Relaxed surfaces of BaSrTiO4 (P4/nmm)

Miller indices refer to the conventional cell with roughly a = 3.9 Å, c = 13.0 Å. A slab's termination, or an adsorbate's site, needn't be the most stable one. Unless it was free, the lattice is the bulk crystal's, which may come from another functional.

A (001) slab (2 Ba, 8 O, 2 Sr and 2 Ti atoms), relaxed in r2SCAN:
14
Lattice="3.9501 0 0 0 3.9501 0 0 0 26.0058" pbc="T T F"
Ba 0.988 0.988 7.934
O 2.963 2.963 7.926
O 2.963 0.988 9.891
O 0.988 2.963 9.891
Ti 2.963 2.963 9.886
Sr 0.988 0.988 11.686
O 2.963 2.963 11.857
O 0.988 0.988 14.149
Sr 2.963 2.963 14.32
Ti 0.988 0.988 16.12
O 2.963 0.988 16.114
O 0.988 2.963 16.114
O 0.988 0.988 18.08
Ba 2.963 2.963 18.072
